Relaxed surfaces of ZrZnGa22As24 (I-4m2)

Miller indices refer to the conventional cell with roughly a = 8.0 Å, c = 34.2 Å. A slab's termination, or an adsorbate's site, needn't be the most stable one. Unless it was free, the lattice is the bulk crystal's, which may come from another functional.

A (100) slab with H added as an adsorbate (As48Ga44HZn2Zr2), relaxed in r2SCAN with the first 48 atoms held:
97
Lattice="8.0409 0 0 0 34.1543 0 0 0 21.1314" pbc="T T F"
As 4.02 1.226 6.137
As 0 1.354 6.116
As 4.02 29.591 6.136
As 0 6.91 6.175
As 4.02 6.905 6.176
As 0 12.587 6.216
As 4.02 12.561 6.185
As 0 18.311 6.161
As 4.02 18.294 6.243
As 0 23.996 6.175
As 4.02 23.976 6.178
As 0 29.641 6.176
Ga 2.054 2.462 6.82
Ga 5.987 2.462 6.82
Ga 2.011 8.101 6.803
Ga 6.03 8.101 6.803
Ga 1.978 19.468 6.832
Ga 6.063 19.468 6.832
Ga 2.015 25.175 6.811
Ga 6.026 25.175 6.811
Ga 2.033 30.798 6.789
Ga 6.008 30.798 6.789
Ga 2.027 13.775 6.852
Ga 6.014 13.775 6.852
Zr 0 0 8.361
Ga 4.02 0.095 8.361
As 2.001 4.299 8.361
As 6.04 4.299 8.361
Ga 0 5.717 8.361
Ga 4.02 5.705 8.361
As 2.014 9.948 8.361
As 6.027 9.948 8.361
Ga 0 11.347 8.361
Ga 4.02 11.372 8.361
As 1.978 15.657 8.361
As 6.063 15.657 8.361
Ga 4.02 16.982 8.361
Zn 0 17.077 8.361
As 1.995 21.382 8.361
As 6.046 21.382 8.361
Ga 0 22.807 8.361
Ga 4.02 22.779 8.361
As 2.013 27.032 8.361
As 6.028 27.032 8.361
Ga 0 28.437 8.361
Ga 4.02 28.453 8.361
As 2.111 32.64 8.361
As 5.93 32.64 8.361
As 4.018 18.511 10.33
As 4.021 1.41 10.424
As 0 7.138 10.373
As 4.021 7.144 10.366
Ga 2.011 8.58 10.449
Ga 6.031 8.58 10.449
As 0.003 12.808 10.354
As 4.021 12.806 10.379
Ga 2.02 14.276 10.416
Ga 6.025 14.271 10.412
As 8.038 18.536 10.359
Ga 2.01 19.986 10.433
Ga 6.026 19.988 10.433
As 0 24.214 10.39
As 4.02 24.212 10.378
As 0 29.88 10.354
As 4.021 29.881 10.384
As 0 1.469 10.522
Ga 2.062 2.893 10.451
Ga 5.979 2.893 10.451
Ga 2.011 25.651 10.46
Ga 6.029 25.651 10.46
Ga 2.011 31.312 10.57
Ga 6.03 31.312 10.57
Ga 0 5.293 11.924
Ga 4.021 5.321 11.937
Ga 0 10.99 11.925
Ga 4.021 10.967 11.932
Ga 0.004 16.734 11.938
Ga 0 28.058 11.942
Ga 4.017 22.38 11.959
Ga 8.04 22.362 11.957
Ga 4.02 28.04 11.954
Ga 0 33.654 12.032
Zn 4.021 33.724 11.991
As 6.088 15.459 12.55
Zr 4.024 17.059 12.549
As 2.017 4.122 12.592
As 6.024 4.121 12.593
As 2.005 9.781 12.598
As 6.037 9.781 12.598
As 1.956 15.459 12.556
As 2.017 21.179 12.603
As 6.019 21.181 12.603
As 2.006 26.866 12.612
As 6.035 26.866 12.612
As 2.018 32.521 12.665
As 6.023 32.52 12.665
H 4.036 18.02 14.129

A (100) slab with H added as an adsorbate (As48Ga44HZn2Zr2, net moment 1 μB), relaxed in r2SCAN with the first 48 atoms held:
97
Lattice="8.0409 0 0 0 34.1543 0 0 0 21.1314" pbc="T T F"
As 4.02 1.226 6.137
As 0 1.354 6.116
As 4.02 29.591 6.136
As 0 6.91 6.175
As 4.02 6.905 6.176
As 0 12.587 6.216
As 4.02 12.561 6.185
As 0 18.311 6.161
As 4.02 18.294 6.243
As 0 23.996 6.175
As 4.02 23.976 6.178
As 0 29.641 6.176
Ga 2.054 2.462 6.82
Ga 5.987 2.462 6.82
Ga 2.011 8.101 6.803
Ga 6.03 8.101 6.803
Ga 1.978 19.468 6.832
Ga 6.063 19.468 6.832
Ga 2.015 25.175 6.811
Ga 6.026 25.175 6.811
Ga 2.033 30.798 6.789
Ga 6.008 30.798 6.789
Ga 2.027 13.775 6.852
Ga 6.014 13.775 6.852
Zr 0 0 8.361
Ga 4.02 0.095 8.361
As 2.001 4.299 8.361
As 6.04 4.299 8.361
Ga 0 5.717 8.361
Ga 4.02 5.705 8.361
As 2.014 9.948 8.361
As 6.027 9.948 8.361
Ga 0 11.347 8.361
Ga 4.02 11.372 8.361
As 1.978 15.657 8.361
As 6.063 15.657 8.361
Ga 4.02 16.982 8.361
Zn 0 17.077 8.361
As 1.995 21.382 8.361
As 6.046 21.382 8.361
Ga 0 22.807 8.361
Ga 4.02 22.779 8.361
As 2.013 27.032 8.361
As 6.028 27.032 8.361
Ga 0 28.437 8.361
Ga 4.02 28.453 8.361
As 2.111 32.64 8.361
As 5.93 32.64 8.361
As 4.021 18.517 10.325
As 0 18.602 10.325
As 4.023 1.45 10.408
As 4.019 7.146 10.362
As 8.04 7.137 10.371
Ga 2.008 8.579 10.441
Ga 6.031 8.579 10.44
As 0 12.822 10.39
As 4.02 12.798 10.405
Ga 2.03 14.255 10.381
Ga 6.011 14.255 10.381
Ga 2.016 19.988 10.423
Ga 6.025 19.988 10.423
As 0 24.194 10.409
As 4.021 24.214 10.386
As 4.042 29.851 10.415
As 8.024 29.877 10.369
Ga 2.019 31.227 10.411
As 8.02 1.538 10.491
Ga 2.064 2.938 10.479
Ga 5.965 2.953 10.456
Ga 2.005 25.631 10.464
Ga 6.037 25.632 10.463
Ga 6.03 31.326 10.53
Ga 8.037 5.314 11.939
Ga 0 10.98 11.928
Ga 4.02 10.951 11.939
Ga 0 16.829 11.906
Ga 0.002 28.036 11.95
Ga 7.876 33.75 11.922
Ga 4.016 5.349 11.953
Ga 0 22.326 11.981
Ga 4.02 22.385 11.972
Ga 4.023 27.991 11.961
Zn 4.258 33.838 12.004
As 2.039 32.825 12.288
As 2.059 15.654 12.427
As 5.981 15.654 12.427
As 2.016 4.145 12.624
As 6.016 4.144 12.616
As 2.002 9.766 12.598
As 6.038 9.767 12.598
Zr 4.02 17.274 12.6
As 2.039 21.165 12.619
As 6.003 21.166 12.619
As 2 26.85 12.627
As 6.045 26.85 12.626
As 6.058 32.467 12.716
H 1.853 31.846 13.42

A (100) slab with H added as an adsorbate (As48Ga44HZn2Zr2), relaxed in r2SCAN with the first 48 atoms held:
97
Lattice="8.0409 0 0 0 34.1543 0 0 0 21.1314" pbc="T T F"
As 4.02 1.226 6.137
As 0 1.354 6.116
As 4.02 29.591 6.136
As 0 6.91 6.175
As 4.02 6.905 6.176
As 0 12.587 6.216
As 4.02 12.561 6.185
As 0 18.311 6.161
As 4.02 18.294 6.243
As 0 23.996 6.175
As 4.02 23.976 6.178
As 0 29.641 6.176
Ga 2.054 2.462 6.82
Ga 5.987 2.462 6.82
Ga 2.011 8.101 6.803
Ga 6.03 8.101 6.803
Ga 1.978 19.468 6.832
Ga 6.063 19.468 6.832
Ga 2.015 25.175 6.811
Ga 6.026 25.175 6.811
Ga 2.033 30.798 6.789
Ga 6.008 30.798 6.789
Ga 2.027 13.775 6.852
Ga 6.014 13.775 6.852
Zr 0 0 8.361
Ga 4.02 0.095 8.361
As 2.001 4.299 8.361
As 6.04 4.299 8.361
Ga 0 5.717 8.361
Ga 4.02 5.705 8.361
As 2.014 9.948 8.361
As 6.027 9.948 8.361
Ga 0 11.347 8.361
Ga 4.02 11.372 8.361
As 1.978 15.657 8.361
As 6.063 15.657 8.361
Ga 4.02 16.982 8.361
Zn 0 17.077 8.361
As 1.995 21.382 8.361
As 6.046 21.382 8.361
Ga 0 22.807 8.361
Ga 4.02 22.779 8.361
As 2.013 27.032 8.361
As 6.028 27.032 8.361
Ga 0 28.437 8.361
Ga 4.02 28.453 8.361
As 2.111 32.64 8.361
As 5.93 32.64 8.361
As 4.02 18.48 10.343
As 8.04 18.474 10.349
As 4.02 1.404 10.427
Ga 2.061 2.885 10.45
Ga 5.98 2.885 10.45
As 0 7.135 10.375
As 4.02 7.141 10.368
Ga 2.01 8.575 10.446
Ga 6.03 8.575 10.446
As 4.019 12.815 10.388
As 8.039 12.828 10.382
Ga 2.02 14.283 10.407
Ga 6.017 14.284 10.408
Ga 1.972 19.943 10.404
Ga 6.067 19.945 10.404
As 0 24.19 10.41
As 4.021 24.212 10.382
As 0 29.884 10.35
As 4.021 29.885 10.381
As 0 1.461 10.527
Ga 2.006 25.647 10.468
Ga 6.035 25.646 10.468
Ga 2.011 31.313 10.576
Ga 6.03 31.313 10.576
Ga 0 5.285 11.921
Ga 4.021 5.313 11.935
Ga 0 10.986 11.925
Ga 4.021 10.97 11.928
Ga 4.017 22.355 11.928
Ga 4.02 28.044 11.949
Ga 0 28.063 11.937
Ga 8.039 22.31 11.964
Ga 0 33.644 12.043
Zn 4.021 33.711 11.992
As 2.037 15.708 12.383
As 5.998 15.701 12.389
Ga 8.035 17.167 12.409
As 2.017 4.116 12.592
As 6.024 4.116 12.592
As 2.006 9.781 12.595
As 6.035 9.781 12.595
Zr 4.019 17.235 12.648
As 2.034 21.139 12.593
As 6.002 21.142 12.592
As 2.005 26.874 12.615
As 6.036 26.875 12.615
As 2.02 32.517 12.671
As 6.021 32.517 12.671
H 8.034 17.971 13.745
